Relaxed structures from a DFT study of SiCl2I adsorbed on Si/Ti-terminated C54-TiSi2(131) (axes a < b < c)

They can include metastable forms and reference structures, such as a clean host or a free molecule. Learned potentials proposed many of the starting structures, and made any amorphous part.

A slab (Cl2ISi49Ti24), relaxed in rev-vdW-DF2 with the first 36 atoms held:
76
Lattice="11.2998 0 0 -0.3276 9.7828 0 0 0 25" pbc="T T F"
Ti 2.534 0.134 6.02
Si -0.004 1.211 6
Si 8.731 2.317 6.04
Ti 6.192 3.394 6.02
Si 3.653 4.472 6
Si 1.088 5.578 6.04
Ti 9.849 6.655 6.02
Si 7.311 7.733 6
Si 4.746 8.839 6.04
Si 6.667 0.95 6.575
Si 4.103 2.057 6.615
Ti 1.564 3.134 6.596
Si 10.325 4.211 6.575
Si 7.76 5.317 6.615
Ti 5.221 6.395 6.596
Si 2.682 7.472 6.575
Si 0.117 8.578 6.615
Ti 8.879 9.656 6.596
Si 4.083 0.167 8.302
Si 1.518 1.274 8.342
Ti 10.279 2.351 8.322
Si 7.74 3.428 8.302
Si 5.175 4.535 8.342
Ti 2.636 5.612 8.322
Si 0.098 6.689 8.302
Si 8.832 7.796 8.342
Ti 6.294 8.873 8.322
Si 8.189 1.013 8.918
Ti 5.651 2.09 8.898
Si 3.112 3.168 8.878
Si 0.547 4.274 8.918
Ti 9.308 5.351 8.898
Si 6.769 6.428 8.878
Si 4.204 7.535 8.918
Ti 1.666 8.612 8.898
Si 10.427 9.69 8.878
Ti 3.04 1.333 10.643
Si 0.517 2.391 10.623
Si 4.167 5.656 10.617
Si 7.84 8.904 10.65
Si 5.617 0.241 10.669
Si 9.257 3.509 10.681
Ti 6.704 4.581 10.681
Si 1.602 6.786 10.692
Ti 10.366 7.856 10.688
Ti 9.753 1.035 11.184
Si 7.227 2.132 11.207
Si 4.602 3.276 11.25
Ti 2.081 4.306 11.179
Si 10.883 5.405 11.182
Ti 5.752 7.538 11.213
Si 3.228 8.673 11.191
Si 0.962 0.006 11.303
Si 8.275 6.505 11.278
Si 4.619 1.317 12.74
Ti 10.781 3.53 12.886
Si 8.328 4.5 12.91
Ti 3.139 6.783 12.882
Si 0.697 7.831 12.935
Ti 7.061 0.294 12.98
Si 1.973 2.477 12.956
Si 5.604 5.693 12.985
Si 9.3 9.022 13.003
Ti 9.858 6.519 13.445
Si 7.345 7.503 13.422
Si 4.726 8.597 13.432
Si -0.027 1.046 13.512
Si 8.81 2.032 13.516
Ti 6.19 3.216 13.545
Si 3.537 4.311 13.469
Si 1.093 5.36 13.519
Ti 2.601 0.034 13.568
Si 5.988 0.75 15.256
Cl 3.718 0.602 15.773
Cl 5.968 3.033 15.931
I 6.596 9.613 17.383

A slab (Cl2ISi49Ti24), relaxed in rev-vdW-DF2 with the first 36 atoms held:
76
Lattice="11.2998 0 0 -0.3276 9.7828 0 0 0 25" pbc="T T F"
Ti 2.534 0.134 6.02
Si -0.004 1.211 6
Si 8.731 2.317 6.04
Ti 6.192 3.394 6.02
Si 3.653 4.472 6
Si 1.088 5.578 6.04
Ti 9.849 6.655 6.02
Si 7.311 7.733 6
Si 4.746 8.839 6.04
Si 6.667 0.95 6.575
Si 4.103 2.057 6.615
Ti 1.564 3.134 6.596
Si 10.325 4.211 6.575
Si 7.76 5.317 6.615
Ti 5.221 6.395 6.596
Si 2.682 7.472 6.575
Si 0.117 8.578 6.615
Ti 8.879 9.656 6.596
Si 4.083 0.167 8.302
Si 1.518 1.274 8.342
Ti 10.279 2.351 8.322
Si 7.74 3.428 8.302
Si 5.175 4.535 8.342
Ti 2.636 5.612 8.322
Si 0.098 6.689 8.302
Si 8.832 7.796 8.342
Ti 6.294 8.873 8.322
Si 8.189 1.013 8.918
Ti 5.651 2.09 8.898
Si 3.112 3.168 8.878
Si 0.547 4.274 8.918
Ti 9.308 5.351 8.898
Si 6.769 6.428 8.878
Si 4.204 7.535 8.918
Ti 1.666 8.612 8.898
Si 10.427 9.69 8.878
Si 0.518 2.391 10.623
Si 4.172 5.652 10.619
Si 7.84 8.903 10.645
Si 5.61 0.254 10.683
Ti 3.042 1.337 10.651
Si 9.259 3.507 10.68
Ti 6.706 4.582 10.681
Si 1.606 6.782 10.688
Ti 10.37 7.851 10.677
Ti 9.751 1.033 11.181
Si 7.223 2.134 11.206
Ti 2.085 4.305 11.18
Si 10.885 5.403 11.182
Ti 5.751 7.544 11.217
Si 3.23 8.674 11.186
Si 0.958 0.004 11.294
Si 4.608 3.268 11.254
Si 8.278 6.506 11.282
Si 4.612 1.329 12.813
Ti 10.783 3.529 12.89
Si 8.336 4.502 12.9
Ti 3.143 6.787 12.881
Si 0.691 7.814 12.913
Ti 7.08 0.29 12.962
Si 1.975 2.481 12.956
Si 5.612 5.699 12.975
Si 9.299 9.012 12.986
Ti 9.86 6.514 13.446
Si 7.349 7.511 13.435
Si 4.696 8.654 13.418
Si -0.028 1.038 13.496
Si 8.823 2.019 13.516
Ti 6.199 3.239 13.54
Si 3.548 4.313 13.478
Si 1.099 5.356 13.521
Ti 2.563 0.023 13.551
Si 6.288 0.766 15.315
Cl 6.167 3.063 15.932
I 3.622 0.528 16.117
Cl 7.206 0.129 17.079

A slab (Cl2ISi49Ti24), relaxed in rev-vdW-DF2 with the first 36 atoms held:
76
Lattice="11.2998 0 0 -0.3276 9.7828 0 0 0 25" pbc="T T F"
Ti 2.534 0.134 6.02
Si -0.004 1.211 6
Si 8.731 2.317 6.04
Ti 6.192 3.394 6.02
Si 3.653 4.472 6
Si 1.088 5.578 6.04
Ti 9.849 6.655 6.02
Si 7.311 7.733 6
Si 4.746 8.839 6.04
Si 6.667 0.95 6.575
Si 4.103 2.057 6.615
Ti 1.564 3.134 6.596
Si 10.325 4.211 6.575
Si 7.76 5.317 6.615
Ti 5.221 6.395 6.596
Si 2.682 7.472 6.575
Si 0.117 8.578 6.615
Ti 8.879 9.656 6.596
Si 4.083 0.167 8.302
Si 1.518 1.274 8.342
Ti 10.279 2.351 8.322
Si 7.74 3.428 8.302
Si 5.175 4.535 8.342
Ti 2.636 5.612 8.322
Si 0.098 6.689 8.302
Si 8.832 7.796 8.342
Ti 6.294 8.873 8.322
Si 8.189 1.013 8.918
Ti 5.651 2.09 8.898
Si 3.112 3.168 8.878
Si 0.547 4.274 8.918
Ti 9.308 5.351 8.898
Si 6.769 6.428 8.878
Si 4.204 7.535 8.918
Ti 1.666 8.612 8.898
Si 10.427 9.69 8.878
Si 0.512 2.385 10.62
Ti 6.713 4.571 10.64
Si 4.168 5.656 10.611
Si 7.836 8.901 10.632
Si 5.591 0.268 10.696
Ti 3.042 1.335 10.686
Si 9.262 3.509 10.671
Si 1.621 6.784 10.685
Ti 10.36 7.853 10.68
Ti 9.731 1.035 11.213
Si 7.225 2.145 11.205
Ti 2.085 4.3 11.184
Si 10.896 5.404 11.178
Si 8.291 6.481 11.239
Si 3.236 8.677 11.186
Si 0.947 0.002 11.285
Si 4.617 3.264 11.271
Ti 5.74 7.571 11.256
Ti 7.125 0.299 12.901
Ti 10.786 3.536 12.878
Si 8.327 4.566 12.875
Si 5.599 5.659 12.857
Ti 3.155 6.806 12.903
Si 0.7 7.804 12.905
Si 4.671 1.335 12.951
Si 1.968 2.481 12.964
Si 9.328 8.996 13.003
Si 7.294 7.572 13.398
Ti 2.537 0.02 13.453
Si 11.263 1.06 13.502
Si 8.76 2.102 13.52
Ti 6.222 3.304 13.534
Si 3.551 4.315 13.487
Si 1.114 5.352 13.495
Ti 9.886 6.507 13.498
Si 4.675 8.715 13.51
Si 7.23 6.8 15.639
Cl 9.425 6.562 15.958
I 6.512 4.312 16.185
Cl 6.685 7.901 17.326

A slab (Cl2ISi49Ti24), relaxed in rev-vdW-DF2 with the first 36 atoms held:
76
Lattice="11.2998 0 0 -0.3276 9.7828 0 0 0 25" pbc="T T F"
Ti 2.534 0.134 6.02
Si -0.004 1.211 6
Si 8.731 2.317 6.04
Ti 6.192 3.394 6.02
Si 3.653 4.472 6
Si 1.088 5.578 6.04
Ti 9.849 6.655 6.02
Si 7.311 7.733 6
Si 4.746 8.839 6.04
Si 6.667 0.95 6.575
Si 4.103 2.057 6.615
Ti 1.564 3.134 6.596
Si 10.325 4.211 6.575
Si 7.76 5.317 6.615
Ti 5.221 6.395 6.596
Si 2.682 7.472 6.575
Si 0.117 8.578 6.615
Ti 8.879 9.656 6.596
Si 4.083 0.167 8.302
Si 1.518 1.274 8.342
Ti 10.279 2.351 8.322
Si 7.74 3.428 8.302
Si 5.175 4.535 8.342
Ti 2.636 5.612 8.322
Si 0.098 6.689 8.302
Si 8.832 7.796 8.342
Ti 6.294 8.873 8.322
Si 8.189 1.013 8.918
Ti 5.651 2.09 8.898
Si 3.112 3.168 8.878
Si 0.547 4.274 8.918
Ti 9.308 5.351 8.898
Si 6.769 6.428 8.878
Si 4.204 7.535 8.918
Ti 1.666 8.612 8.898
Si 10.427 9.69 8.878
Si 0.525 2.381 10.646
Ti 6.695 4.596 10.642
Si 4.175 5.654 10.623
Si 7.827 8.919 10.62
Si 5.587 0.265 10.691
Ti 3.05 1.335 10.688
Si 9.27 3.503 10.669
Si 1.614 6.77 10.681
Ti 10.364 7.838 10.68
Ti 9.734 1.022 11.234
Si 7.207 2.153 11.192
Ti 2.111 4.295 11.178
Si 10.888 5.389 11.205
Si 8.261 6.537 11.248
Ti 5.74 7.569 11.177
Si 3.242 8.667 11.18
Si 4.617 3.268 11.301
Si 0.633 9.764 11.273
Si 8.263 4.584 12.739
Ti 7.125 0.26 12.883
Si 4.68 1.309 12.935
Ti 3.137 6.793 12.884
Si 0.687 7.76 12.907
Si 1.978 2.509 13.009
Ti 10.717 3.552 12.974
Si 5.628 5.741 12.956
Si 9.259 8.934 12.982
Si 0.043 0.967 13.416
Si 8.703 2.08 13.45
Ti 2.217 9.78 13.439
Si 3.626 4.309 13.51
Si 1.17 5.286 13.512
Si 7.184 7.571 13.484
Si 4.751 8.621 13.515
Ti 6.248 3.293 13.563
Ti 9.861 6.457 13.563
Si 9.564 3.913 15.233
Cl 7.321 3.859 15.78
I 9.705 6.67 16.259
Cl 10.291 3.098 17.014
